Relaxed surfaces of TlYO2Br2 (P21/m)

Miller indices refer to the conventional cell with roughly a = 7.6 Å, b = 4.2 Å, c = 8.8 Å, beta = 90.3°. A slab's termination, or an adsorbate's site, needn't be the most stable one. Unless it was free, the lattice is the bulk crystal's, which may come from another functional.

A (001) slab (8 Br, 8 O, 4 Tl and 4 Y atoms), relaxed in r2SCAN+rVV10:
24
Lattice="4.1279 0 0 0 7.6493 0 0 0 30.4279" pbc="T T F"
Br 3.096 0.981 7.633
Br 3.096 4.835 7.683
Tl 3.096 6.757 9.601
Y 3.096 2.867 9.78
O 1.032 2.905 10.507
O 1.032 6.686 10.452
O 3.096 4.741 11.027
O 3.096 0.964 11.077
Y 1.032 4.783 11.75
Tl 1.032 0.893 11.93
Br 1.032 2.822 13.856
Br 1.032 6.669 13.887
Br 3.096 0.922 16.541
Br 3.096 4.769 16.572
Tl 3.096 6.698 18.498
Y 3.096 2.808 18.678
O 1.032 2.85 19.401
O 1.032 6.627 19.351
O 3.096 4.686 19.921
O 3.096 0.905 19.976
Y 1.032 4.724 20.648
Tl 1.032 0.834 20.827
Br 1.032 2.756 22.745
Br 1.032 6.61 22.795

A (001) slab (12 Br, 12 O, 6 Tl and 6 Y atoms), relaxed in r2SCAN+rVV10 with the first 12 atoms held:
36
Lattice="4.1279 0 0 0 7.6493 0 0 0 39.3129" pbc="T T F"
Br 3.096 0.923 16.535
Br 3.096 4.768 16.567
Tl 3.096 6.698 18.491
Y 3.096 2.807 18.674
O 1.032 6.627 19.341
O 1.032 2.848 19.398
O 3.096 4.685 19.915
O 3.096 0.906 19.972
Y 1.032 4.726 20.639
Tl 1.032 0.834 20.822
Br 1.032 2.765 22.746
Br 1.032 6.609 22.778
Br 3.096 0.981 7.633
Br 3.096 4.835 7.683
Tl 3.096 6.757 9.601
Y 3.096 2.867 9.78
O 1.032 2.905 10.507
O 1.032 6.686 10.452
O 3.096 4.741 11.027
O 3.096 0.964 11.077
Y 1.032 4.783 11.75
Tl 1.032 0.893 11.93
Br 1.032 2.822 13.856
Br 1.032 6.669 13.887
Br 3.096 0.864 25.426
Br 3.096 4.711 25.457
Tl 3.096 6.639 27.383
Y 3.096 2.75 27.563
O 1.032 6.569 28.236
O 1.032 2.791 28.286
O 3.096 4.628 28.806
O 3.096 0.847 28.861
Y 1.032 4.666 29.533
Tl 1.032 0.775 29.712
Br 1.032 2.698 31.63
Br 1.032 6.552 31.68
